Relaxed structures from a DFT study of O on Sb's site at the intrinsic stacking fault on (111) in GaSb (F-43m)

They can include metastable forms and reference structures, such as a clean host or a free molecule. Learned potentials proposed many of the starting structures, and made any amorphous part.

A guest at one site (Ga96OSb95, charge +1), relaxed in r2SCAN:
192
Lattice="13.009 -7.5107 0 0 15.0215 0 0 0 28.3559" pbc="T T T"
Ga 0.186 0.108 0.454
O 0.518 0.301 2.432
Sb 10.94 -3.915 2.624
Sb 8.666 -0.077 2.634
Sb 4.309 0.039 2.6
Sb 12.992 -0.006 2.629
Sb 2.188 3.713 2.6
Sb 10.823 3.67 2.621
Sb 6.513 3.761 2.631
Sb 4.266 7.545 2.634
Sb 8.589 7.539 2.621
Sb 6.49 11.256 2.628
Sb 2.079 11.433 2.624
Ga 1.895 -0.904 3.277
Ga 0.163 2.095 3.278
Ga 8.681 -4.986 3.536
Ga 10.871 -1.353 3.52
Ga 6.45 -1.274 3.527
Ga 8.634 2.435 3.544
Ga 4.359 2.518 3.517
Ga 2.121 6.224 3.527
Ga 6.425 6.261 3.544
Ga 0.022 10.013 3.536
Ga 4.263 10.093 3.521
Ga 10.392 6 3.703
Sb 13.006 -5.137 6.013
Sb 2.053 13.833 6.013
Sb 6.461 -1.264 6.172
Sb 10.813 -1.289 6.166
Sb 4.305 2.486 6.172
Sb 8.641 2.465 6.19
Sb 12.984 2.482 6.18
Sb 2.135 6.228 6.172
Sb 6.454 6.252 6.191
Sb 4.29 10.01 6.166
Sb 8.641 10.005 6.18
Sb 10.8 6.236 6.258
Ga 10.824 -6.245 7.048
Ga 12.979 -2.598 6.965
Ga 0.003 12.497 7.048
Ga 4.239 12.54 6.965
Ga 8.634 -2.515 7.065
Ga 2.136 1.234 7.072
Ga 6.461 1.233 7.073
Ga 10.822 1.22 7.063
Ga 4.297 4.98 7.073
Ga 8.594 4.962 7.085
Ga 2.138 8.736 7.065
Ga 6.466 8.763 7.063
Sb 12.983 -2.56 9.649
Sb 4.274 12.525 9.649
Sb 8.644 -2.513 9.714
Sb 2.147 1.24 9.718
Sb 6.477 1.236 9.722
Sb 10.821 1.229 9.712
Sb 4.308 4.993 9.722
Sb 8.642 4.991 9.732
Sb 12.993 5.002 9.703
Sb 2.145 8.743 9.714
Sb 6.474 8.758 9.712
Sb 10.827 8.752 9.703
Ga 10.818 -3.768 10.598
Ga 4.309 -0.018 10.605
Ga 8.649 -0.011 10.608
Ga 12.989 -0.047 10.568
Ga 2.138 3.742 10.605
Ga 6.471 3.737 10.616
Ga 10.828 3.74 10.594
Ga 4.314 7.497 10.608
Ga 8.652 7.508 10.594
Ga 12.992 7.501 10.606
Ga 2.145 11.253 10.598
Ga 6.453 11.274 10.568
Sb 12.995 -0.023 13.25
Sb 6.477 11.267 13.25
Sb 10.828 -3.761 13.269
Sb 4.319 -0.013 13.275
Sb 8.658 -0.006 13.276
Sb 2.147 3.748 13.275
Sb 6.488 3.747 13.283
Sb 10.829 3.747 13.267
Sb 4.323 7.503 13.276
Sb 8.659 7.506 13.267
Sb 12.994 7.503 13.274
Sb 2.156 11.259 13.269
Ga 8.652 -2.515 14.156
Ga 12.992 -2.511 14.179
Ga 2.154 1.244 14.167
Ga 6.487 1.241 14.17
Ga 10.835 1.241 14.157
Ga 4.317 4.999 14.17
Ga 8.66 5.001 14.167
Ga 12.996 4.998 14.164
Ga 2.147 8.751 14.156
Ga 6.491 8.764 14.157
Ga 10.826 8.757 14.164
Ga 4.32 12.508 14.179
Sb 10.841 -6.258 16.835
Sb 8.669 -2.507 16.83
Sb 6.5 1.248 16.84
Sb 2.166 1.252 16.838
Sb 10.842 1.253 16.831
Sb 4.33 5.006 16.84
Sb 8.671 5.007 16.841
Sb 2.163 8.763 16.83
Sb 6.505 8.764 16.831
Sb 0 12.518 16.835
Sb 13.005 -2.497 16.851
Sb 4.34 12.512 16.851
Ga 6.514 -3.761 17.74
Ga 10.838 -3.755 17.729
Ga 0 0.001 17.724
Ga 4.333 -0.002 17.732
Ga 8.674 -0.002 17.718
Ga 2.165 3.755 17.732
Ga 6.5 3.753 17.727
Ga 10.844 3.757 17.726
Ga -0.001 7.523 17.74
Ga 4.335 7.514 17.718
Ga 8.675 7.514 17.726
Ga 2.166 11.264 17.729
Sb 6.531 -3.762 20.402
Sb 10.849 -3.749 20.388
Sb 0.008 0.005 20.381
Sb 4.341 0.002 20.39
Sb 8.681 0.003 20.374
Sb 2.171 3.76 20.39
Sb 6.504 3.756 20.385
Sb 10.851 3.765 20.386
Sb 0.007 7.538 20.402
Sb 4.343 7.518 20.374
Sb 8.685 7.516 20.386
Sb 2.177 11.271 20.388
Ga 8.705 -5.014 21.307
Ga 2.171 -1.248 21.271
Ga 6.516 -1.25 21.261
Ga 10.851 -1.241 21.264
Ga 0.004 2.505 21.271
Ga 4.336 2.504 21.28
Ga 8.682 2.509 21.253
Ga 2.175 6.269 21.261
Ga 6.513 6.265 21.253
Ga 10.855 6.268 21.273
Ga 0.01 10.047 21.307
Ga 4.35 10.019 21.264
Sb 2.183 -1.243 23.937
Sb 6.525 -1.248 23.918
Sb 10.859 -1.237 23.921
Sb 0.014 2.513 23.937
Sb 4.341 2.507 23.946
Sb 8.692 2.514 23.909
Sb 2.181 6.276 23.918
Sb 6.522 6.272 23.909
Sb 10.862 6.272 23.943
Sb 4.358 10.024 23.921
Sb 8.733 -5.02 23.983
Sb 0.018 10.074 23.983
Ga 4.357 -2.495 24.806
Ga 8.696 -2.496 24.803
Ga 2.162 1.249 24.829
Ga 6.529 1.26 24.788
Ga 10.861 1.269 24.803
Ga 0.017 5.022 24.806
Ga 4.355 5.025 24.788
Ga 8.687 5.016 24.792
Ga 2.186 8.78 24.803
Ga 6.529 8.772 24.803
Ga 10.916 -6.282 24.909
Ga 0.016 12.596 24.909
Sb 6.555 1.268 27.44
Sb 4.374 5.044 27.44
Sb 8.686 5.016 27.449
Sb 4.344 -2.49 27.46
Sb 8.693 -2.488 27.457
Sb 2.211 1.277 27.508
Sb 10.875 1.273 27.459
Sb 0.015 5.008 27.46
Sb 2.191 8.773 27.457
Sb 6.539 8.783 27.459
Sb 10.969 -6.293 27.624
Sb 0.034 12.647 27.624
Ga 10.845 -3.752 28.343
Ga 6.519 -3.733 28.33
Ga 4.395 0.026 28.314
Ga 8.709 0.014 28.34
Ga 2.219 3.795 28.314
Ga 6.52 3.765 28.33
Ga 10.864 3.788 28.32
Ga 0.026 7.513 28.33
Ga 4.366 7.536 28.34
Ga 8.712 7.516 28.32
Ga 2.173 11.269 28.343

A guest at one site (Ga96OSb95, charge +1), relaxed in r2SCAN:
192
Lattice="13.009 -7.5107 0 0 15.0215 0 0 0 28.3559" pbc="T T T"
Ga 0.001 14.801 0.455
O 0 14.415 2.432
Sb 6.507 -3.743 2.629
Sb 10.775 -3.702 2.622
Sb 4.147 -0.011 2.624
Sb 8.609 0.039 2.635
Sb 2.234 3.807 2.622
Sb 6.502 3.768 2.628
Sb 10.887 3.754 2.6
Sb 0 7.495 2.631
Sb 4.401 7.548 2.635
Sb 8.862 7.499 2.624
Sb 2.122 11.265 2.6
Ga 11.277 6.316 3.277
Ga 1.732 13.827 3.277
Ga 6.401 -1.233 3.52
Ga 10.8 -1.188 3.544
Ga 4.35 2.481 3.537
Ga 8.679 2.556 3.527
Ga 2.21 6.322 3.544
Ga 6.609 6.277 3.521
Ga 0.001 9.983 3.516
Ga 8.66 9.992 3.536
Ga 4.33 10.066 3.527
Ga 0 3.015 3.702
Sb 10.951 6.32 6.013
Sb 2.056 13.831 6.012
Sb 8.666 -4.982 6.181
Sb 6.485 -1.216 6.166
Sb 10.822 -1.212 6.191
Sb 4.343 2.529 6.181
Sb 8.683 2.541 6.172
Sb 2.186 6.299 6.19
Sb 6.523 6.295 6.166
Sb 0 10.044 6.171
Sb 4.325 10.052 6.172
Sb 0 2.543 6.258
Ga 4.27 -2.436 6.965
Ga 2.189 1.253 7.048
Ga 8.739 5.074 6.966
Ga 10.821 8.764 7.048
Ga 8.654 -2.477 7.063
Ga 6.513 1.285 7.065
Ga 10.846 1.293 7.073
Ga 4.355 5.034 7.063
Ga 0.001 5.091 7.085
Ga 2.163 8.805 7.073
Ga 6.496 8.796 7.065
Ga 0 12.549 7.072
Sb 4.299 -2.461 9.649
Sb 8.708 5.05 9.649
Sb 10.843 -6.249 9.703
Sb 8.662 -2.482 9.712
Sb 2.165 1.262 9.703
Sb 6.51 1.274 9.714
Sb 10.84 1.276 9.722
Sb -0.001 5.034 9.732
Sb 4.346 5.029 9.712
Sb 2.168 8.787 9.722
Sb 6.498 8.785 9.714
Sb -0.001 12.535 9.717
Ga 6.473 -3.721 10.568
Ga 10.834 -3.743 10.594
Ga 0 0.014 10.605
Ga 4.336 0.019 10.598
Ga 8.674 0.02 10.608
Ga 2.175 3.768 10.594
Ga 6.536 3.79 10.569
Ga 10.838 3.782 10.605
Ga 0 7.542 10.616
Ga 4.335 7.531 10.608
Ga 8.672 7.53 10.598
Ga 2.171 11.292 10.605
Sb 6.49 -3.74 13.25
Sb 6.517 3.771 13.25
Sb 10.838 -3.749 13.267
Sb -0.001 0.009 13.274
Sb 4.336 0.007 13.269
Sb 8.673 0.008 13.276
Sb 2.169 3.762 13.267
Sb 10.836 3.769 13.275
Sb -0.001 7.521 13.283
Sb 4.334 7.519 13.276
Sb 8.671 7.517 13.269
Sb 2.171 11.28 13.275
Ga 10.837 -6.253 14.164
Ga 4.336 -2.494 14.179
Ga 8.664 -2.502 14.157
Ga 13.007 -2.499 14.167
Ga 2.168 1.258 14.164
Ga 6.503 1.266 14.156
Ga 10.838 1.264 14.17
Ga 4.342 5.009 14.157
Ga 8.67 5.017 14.178
Ga 13.007 5.014 14.167
Ga 2.168 8.774 14.17
Ga 6.503 8.777 14.156
Sb 8.673 -2.51 16.832
Sb 2.169 1.246 16.835
Sb 6.503 1.251 16.83
Sb 10.84 1.253 16.84
Sb 0.001 5.004 16.842
Sb 4.337 5.001 16.832
Sb 2.17 8.763 16.84
Sb 6.507 8.762 16.83
Sb 10.841 8.757 16.835
Sb 0.001 12.515 16.838
Sb 4.344 -2.508 16.852
Sb 8.666 5.002 16.851
Ga 10.841 -3.763 17.726
Ga 4.339 -0.001 17.729
Ga 8.671 -0.005 17.718
Ga 2.17 3.748 17.726
Ga 6.495 3.746 17.741
Ga 10.841 3.755 17.732
Ga 0.001 7.512 17.728
Ga 4.34 7.506 17.718
Ga 8.673 7.509 17.729
Ga 2.17 11.266 17.732
Ga 6.516 11.257 17.741
Ga 0.001 15.018 17.724
Sb 10.843 -3.775 20.386
Sb 4.337 -0.016 20.388
Sb 8.671 -0.015 20.374
Sb 2.166 3.736 20.386
Sb 6.485 3.73 20.402
Sb 10.839 3.745 20.39
Sb 0 7.505 20.385
Sb 4.338 7.496 20.374
Sb 8.672 7.495 20.387
Sb 6.524 11.241 20.402
Sb 2.17 11.255 20.39
Sb 0 15.006 20.382
Ga 6.508 -1.271 21.264
Ga 10.841 -1.268 21.253
Ga 0 2.482 21.273
Ga 4.314 2.474 21.307
Ga 8.668 2.487 21.262
Ga 2.169 6.243 21.253
Ga 6.502 6.239 21.264
Ga 10.842 6.249 21.271
Ga 0 10.009 21.28
Ga 4.342 9.998 21.262
Ga 8.696 9.984 21.307
Ga 2.167 13.76 21.272
Sb 6.508 -1.281 23.921
Sb 10.84 -1.279 23.909
Sb 0 2.474 23.944
Sb 8.665 2.479 23.918
Sb 2.17 6.232 23.909
Sb 6.501 6.23 23.921
Sb 10.84 6.237 23.937
Sb 0 10.004 23.946
Sb 4.344 9.99 23.918
Sb 2.169 13.747 23.938
Sb 4.295 2.453 23.983
Sb 8.715 9.963 23.983
Ga 8.678 -2.534 24.803
Ga 6.5 1.223 24.804
Ga 10.836 1.222 24.788
Ga 0.001 4.986 24.793
Ga 4.332 4.977 24.803
Ga 8.669 4.98 24.806
Ga 2.174 8.733 24.788
Ga 6.511 8.734 24.803
Ga 0 12.52 24.829
Ga 4.341 12.491 24.807
Ga 2.11 1.194 24.909
Ga 10.9 8.705 24.909
Sb 10.83 1.195 27.441
Sb 0 4.985 27.45
Sb 2.18 8.706 27.441
Sb 8.674 -2.548 27.459
Sb 6.508 1.221 27.457
Sb 4.335 4.962 27.459
Sb 8.68 4.988 27.461
Sb 6.503 8.731 27.457
Sb 0 12.462 27.508
Sb 4.329 12.498 27.461
Sb 2.075 1.152 27.624
Sb 10.935 8.663 27.624
Ga 10.856 -3.797 28.321
Ga 4.338 -0.011 28.343
Ga 8.667 -0.042 28.34
Ga 2.154 3.714 28.32
Ga 6.516 3.727 28.33
Ga 10.834 3.687 28.314
Ga 0.001 7.487 28.331
Ga 4.344 7.469 28.34
Ga 8.673 7.5 28.343
Ga 2.176 11.197 28.314
Ga 6.494 11.237 28.331

A guest at one site (Ga96OSb95, charge +1), relaxed in r2SCAN:
192
Lattice="13.009 -7.5107 0 0 15.0215 0 0 0 28.3559" pbc="T T T"
Ga 0.438 0.253 0.017
Ga 3.899 0.254 0.016
Ga 2.169 3.251 0.017
Sb 10.846 -3.759 2.63
Sb 8.663 0.01 2.625
Sb 13.005 -0.013 2.626
Sb 6.498 3.752 2.631
Sb 10.854 3.758 2.626
Sb 4.34 7.498 2.626
Sb 8.681 7.521 2.626
Sb 2.168 11.274 2.63
Sb 6.491 11.269 2.626
Sb 0.055 0.032 2.653
Sb 4.281 0.032 2.653
Sb 2.168 3.691 2.653
Ga 8.674 -4.996 3.512
Ga 10.833 -1.257 3.511
Ga 6.488 -1.242 3.477
Ga 8.671 2.513 3.512
Ga 2.168 6.239 3.477
Ga 6.512 6.254 3.512
Ga 10.857 6.268 3.477
Ga 0.01 10.01 3.512
Ga 4.327 10.011 3.511
Ga 13.001 -5.002 3.579
Ga 4.344 2.508 3.579
Ga 2.168 13.761 3.579
Sb 6.488 -1.242 6.145
Sb 2.168 6.24 6.145
Sb 10.858 6.269 6.144
Sb 8.667 -5.003 6.166
Sb 13.002 -5.002 6.216
Sb 10.834 -1.249 6.166
Sb 4.344 2.508 6.216
Sb 8.678 2.508 6.166
Sb 6.511 6.262 6.166
Sb 0.001 10.008 6.166
Sb 4.335 10.008 6.166
Sb 2.168 13.761 6.216
Ga 8.661 -2.496 7.038
Ga 8.686 5.015 7.038
Ga 2.169 8.748 7.038
Ga 13.006 -2.492 7.062
Ga 2.169 1.252 7.076
Ga 6.517 1.25 7.063
Ga 10.841 1.252 7.052
Ga 4.341 5.019 7.062
Ga 13.001 4.999 7.062
Ga 6.505 8.763 7.052
Ga 10.83 8.761 7.062
Ga 4.345 12.51 7.062
Sb 4.341 -2.507 9.713
Sb 8.666 -2.5 9.696
Sb 6.51 1.249 9.713
Sb 2.168 1.252 9.723
Sb 10.84 1.252 9.706
Sb -0.001 5.014 9.713
Sb 4.337 5.014 9.713
Sb 8.679 5.011 9.696
Sb 13.003 5.004 9.713
Sb 2.168 8.756 9.696
Sb 6.504 8.763 9.706
Sb 10.834 8.76 9.712
Ga 6.509 -3.757 10.597
Ga 10.836 -3.752 10.585
Ga 4.34 -0.002 10.597
Ga 8.678 -0.002 10.598
Ga 2.168 3.761 10.597
Ga 6.51 3.759 10.585
Ga 10.837 3.753 10.597
Ga 0 7.517 10.597
Ga 4.337 7.517 10.598
Ga 8.668 7.509 10.597
Ga 13.005 7.509 10.597
Ga 2.168 11.261 10.585
Sb 6.507 -3.757 13.267
Sb 10.838 -3.753 13.259
Sb 4.339 -0.002 13.267
Sb 8.676 -0.002 13.267
Sb 2.168 3.759 13.267
Sb 6.508 3.757 13.259
Sb 10.838 3.754 13.267
Sb 0 7.514 13.267
Sb 4.336 7.514 13.267
Sb 8.67 7.509 13.266
Sb 13.006 7.509 13.266
Sb 2.168 11.263 13.259
Ga 2.167 1.251 14.146
Ga 10.836 -6.257 14.151
Ga 8.672 -2.504 14.158
Ga 13.005 -2.502 14.151
Ga 6.508 1.253 14.151
Ga 10.84 1.252 14.159
Ga 4.339 5.009 14.151
Ga 8.672 5.007 14.158
Ga 2.167 8.762 14.158
Ga 6.504 8.762 14.159
Ga -0.001 12.513 14.151
Ga 4.336 12.513 14.151
Sb 10.836 -6.257 16.822
Sb 8.671 -2.501 16.829
Sb 13.006 -2.498 16.822
Sb 2.169 1.253 16.816
Sb 6.512 1.254 16.823
Sb 10.842 1.253 16.829
Sb 4.342 5.013 16.823
Sb 8.677 5.01 16.829
Sb 2.169 8.76 16.829
Sb 6.506 8.764 16.829
Sb -0.001 12.513 16.822
Sb 4.339 12.513 16.823
Ga 13.008 -7.511 17.689
Ga 6.508 -3.757 17.719
Ga 10.841 -3.753 17.706
Ga 4.341 0 17.689
Ga 8.678 0.001 17.719
Ga 2.17 3.76 17.689
Ga 6.508 3.758 17.706
Ga 10.841 3.754 17.719
Ga 0 7.515 17.719
Ga 4.34 7.515 17.719
Ga 8.671 7.512 17.719
Ga 2.17 11.265 17.707
Sb 4.348 -0.006 20.344
Sb 2.168 3.768 20.344
Sb 12.998 7.505 20.344
Sb 6.51 -3.759 20.376
Sb 10.828 -3.747 20.364
Sb 8.679 -0.002 20.376
Sb 6.518 3.764 20.363
Sb 10.836 3.751 20.376
Sb -0.001 7.518 20.376
Sb 4.337 7.518 20.376
Sb 8.666 7.509 20.376
Sb 2.168 11.252 20.364
Ga 2.169 -1.252 21.189
Ga 6.511 -1.255 21.249
Ga 0 2.505 21.189
Ga 4.338 2.505 21.188
Ga 2.169 6.267 21.249
Ga 10.835 6.256 21.249
Ga 10.849 -1.25 21.269
Ga 8.67 2.497 21.269
Ga 13.005 2.51 21.269
Ga 6.497 6.261 21.269
Ga 4.342 10.022 21.269
Ga 8.677 10.008 21.269
Sb 8.678 -5.012 23.93
Sb 12.951 -4.974 23.868
Sb 6.509 -1.254 23.905
Sb 10.848 -1.254 23.93
Sb 4.394 2.537 23.867
Sb 8.667 2.499 23.93
Sb 13.008 2.511 23.93
Sb 2.168 6.264 23.905
Sb 6.498 6.257 23.93
Sb 10.836 6.256 23.905
Sb 4.338 10.021 23.93
Sb 2.168 13.703 23.869
Ga 2.168 1.252 24.28
Ga 4.356 -2.496 24.823
Ga 8.675 -2.504 24.803
Ga 6.508 1.231 24.822
Ga 10.841 1.252 24.815
Ga 0.017 5.021 24.823
Ga 4.32 5.021 24.822
Ga 8.671 5.006 24.803
Ga 12.99 5.016 24.823
Ga 10.838 8.742 24.823
Ga 2.169 8.765 24.803
Ga 6.505 8.763 24.815
Sb 11.029 -6.247 27.47
Sb 8.65 -2.49 27.453
Sb 4.232 -2.347 27.47
Sb 6.317 1.265 27.469
Sb 10.841 1.253 27.464
Sb 0.083 4.839 27.47
Sb 4.254 4.838 27.469
Sb 8.694 5.02 27.452
Sb 2.168 8.737 27.453
Sb 6.505 8.762 27.464
Sb 0.104 12.675 27.47
O 2.168 1.252 28.08
Ga 6.436 -3.688 28.332
Ga 10.829 -3.748 28.327
Ga 8.58 0.027 28.331
Ga 6.516 3.763 28.328
Ga 10.91 3.824 28.333
Ga 0.024 7.418 28.332
Ga 4.313 7.417 28.332
Ga 8.767 7.537 28.333
Ga 2.168 11.253 28.327

A guest at one site (Ga96OSb95, charge +1), relaxed in r2SCAN:
192
Lattice="13.009 -7.5107 0 0 15.0215 0 0 0 28.3559" pbc="T T T"
Ga 10.806 3.691 0.001
Ga 8.597 7.517 0.001
Ga 12.566 7.258 0.159
Sb 4.225 0.068 2.468
Sb 2.169 3.629 2.468
Sb 10.814 -3.76 2.638
Sb 8.633 -0.007 2.628
Sb 12.985 -0.033 2.622
Sb 6.478 3.743 2.629
Sb 10.814 3.721 2.647
Sb 4.308 7.484 2.628
Sb 8.627 7.509 2.647
Sb 2.148 11.249 2.638
Sb 6.462 11.266 2.622
Sb 12.972 7.492 2.714
Ga 6.412 -1.225 3.42
Ga 2.143 6.17 3.42
Ga 12.996 -4.988 3.505
Ga 10.806 -1.258 3.522
Ga 4.308 2.49 3.528
Ga 8.634 2.489 3.531
Ga 12.995 2.476 3.521
Ga 6.47 6.237 3.531
Ga 10.766 6.219 3.541
Ga 4.311 9.992 3.522
Ga 8.639 10.02 3.521
Ga 2.175 13.754 3.505
Sb 6.447 -1.239 6.105
Sb 2.148 6.207 6.105
Sb 13 -5.012 6.162
Sb 10.816 -1.256 6.172
Sb 4.32 2.497 6.175
Sb 8.652 2.492 6.182
Sb 12.994 2.485 6.172
Sb 10.815 6.247 6.19
Sb 6.482 6.25 6.182
Sb 4.318 9.999 6.173
Sb 8.646 10.015 6.172
Sb 2.156 13.768 6.162
Ga 8.625 -2.49 7.023
Ga 12.999 4.996 7.047
Ga 2.154 8.719 7.023
Ga 10.824 8.764 7.047
Ga 12.991 -2.51 7.051
Ga 2.155 1.247 7.059
Ga 6.482 1.239 7.058
Ga 10.823 1.244 7.066
Ga 4.312 4.999 7.058
Ga 8.645 4.994 7.071
Ga 6.487 8.755 7.066
Ga 4.319 12.509 7.051
Sb 8.648 -2.498 9.688
Sb 12.999 -2.505 9.706
Sb 2.158 1.249 9.712
Sb 6.492 1.244 9.712
Sb 10.831 1.247 9.72
Sb 4.321 5.004 9.712
Sb 8.661 5.003 9.722
Sb 13.001 5.003 9.704
Sb 2.159 8.742 9.688
Sb 6.493 8.76 9.72
Sb 10.831 8.761 9.704
Sb 4.328 12.514 9.706
Ga 10.823 -3.751 10.581
Ga 4.325 -0.005 10.603
Ga 8.662 -0.004 10.607
Ga 13.004 -0.003 10.604
Ga 6.49 3.75 10.6
Ga 2.156 3.753 10.603
Ga 10.835 3.753 10.604
Ga 4.325 7.507 10.607
Ga 8.665 7.51 10.604
Ga 13 7.508 10.597
Ga 2.161 11.253 10.581
Ga 6.496 11.267 10.604
Sb 10.839 -3.75 13.26
Sb 6.508 -3.748 13.278
Sb -0.001 0.002 13.27
Sb 4.335 0.001 13.275
Sb 8.671 -0.002 13.28
Sb 2.166 3.758 13.275
Sb 6.501 3.756 13.273
Sb 10.843 3.76 13.276
Sb 0.005 7.514 13.278
Sb 4.331 7.514 13.28
Sb 8.675 7.514 13.276
Sb 2.169 11.266 13.26
Ga 10.845 -6.251 14.164
Ga 4.333 -2.503 14.166
Ga 8.681 -2.506 14.18
Ga 13.006 -2.503 14.166
Ga 2.167 1.254 14.163
Ga 6.502 1.253 14.17
Ga 10.842 1.254 14.163
Ga 4.334 5.008 14.17
Ga 8.669 5.008 14.167
Ga 2.168 8.775 14.18
Ga 6.504 8.766 14.163
Ga 0.006 12.522 14.164
Sb 10.86 -6.248 16.84
Sb 4.35 -2.493 16.841
Sb 2.181 1.262 16.837
Sb 6.514 1.258 16.844
Sb 10.853 1.261 16.833
Sb 0.014 5.018 16.841
Sb 4.344 5.017 16.844
Sb 8.677 5.013 16.841
Sb 6.516 8.773 16.833
Sb 0.017 12.533 16.84
Sb 8.704 -2.505 16.858
Sb 2.18 8.795 16.858
Ga 6.523 -3.745 17.724
Ga 0.02 0.014 17.733
Ga 4.344 0.009 17.731
Ga 8.689 0.006 17.723
Ga 2.177 3.762 17.731
Ga 6.508 3.76 17.739
Ga 10.856 3.767 17.714
Ga 0.015 7.526 17.724
Ga 4.347 7.526 17.723
Ga 8.688 7.522 17.714
Ga 10.879 -3.757 17.766
Ga 2.184 11.304 17.766
Sb 10.905 -3.763 20.439
Sb 6.53 -3.741 20.378
Sb 0.025 0.017 20.4
Sb 4.355 0.013 20.394
Sb 8.696 0.008 20.376
Sb 2.186 3.769 20.394
Sb 6.513 3.763 20.402
Sb 10.865 3.771 20.367
Sb 0.023 7.53 20.379
Sb 4.352 7.532 20.376
Sb 8.695 7.528 20.367
Sb 2.191 11.33 20.439
Ga 8.701 2.517 21.244
Ga 6.527 6.282 21.244
Ga 8.701 -4.993 21.259
Ga 6.529 -1.239 21.264
Ga 10.868 -1.239 21.26
Ga 4.335 2.506 21.285
Ga 2.189 6.278 21.264
Ga 10.859 6.272 21.25
Ga 0.024 10.036 21.259
Ga 4.358 10.036 21.26
Ga 2.189 -1.169 21.365
Ga 0.079 2.485 21.365
Sb 8.711 -4.982 23.915
Sb 6.516 -1.233 23.918
Sb 10.865 -1.232 23.914
Sb 8.727 2.525 23.897
Sb 2.187 6.265 23.918
Sb 6.547 6.3 23.897
Sb 10.859 6.273 23.907
Sb 0.038 10.04 23.915
Sb 4.363 10.03 23.914
Sb 4.384 2.534 23.964
Sb 2.206 -1.118 24.08
Sb 0.132 2.475 24.08
Ga 10.884 -6.249 24.777
Ga 4.345 -2.496 24.8
Ga 8.691 -2.477 24.787
Ga 6.568 1.283 24.771
Ga 10.881 1.27 24.796
Ga 0.008 5.016 24.8
Ga 8.693 5.022 24.787
Ga 4.392 5.051 24.771
Ga 2.198 8.77 24.788
Ga 6.538 8.792 24.796
Ga 0.028 12.555 24.777
Ga 2.359 1.365 25.265
O 2.693 1.558 27.242
Sb 8.662 -2.509 27.442
Sb 4.251 -2.332 27.437
Sb 10.839 1.18 27.447
Sb 6.482 1.296 27.413
Sb 0.103 4.852 27.437
Sb 12.995 4.927 27.435
Sb 4.361 4.97 27.413
Sb 8.686 5.018 27.443
Sb 2.156 8.761 27.442
Sb 6.439 8.801 27.447
Sb 10.762 8.796 27.434
Ga 4.068 0.353 28.089
Ga 2.337 3.351 28.089
Ga 6.436 -3.672 28.333
Ga 10.853 -3.73 28.349
Ga 8.624 -0.017 28.339
Ga 6.532 3.774 28.33
Ga 0.035 7.414 28.333
Ga 4.294 7.481 28.339
Ga 2.194 11.269 28.349
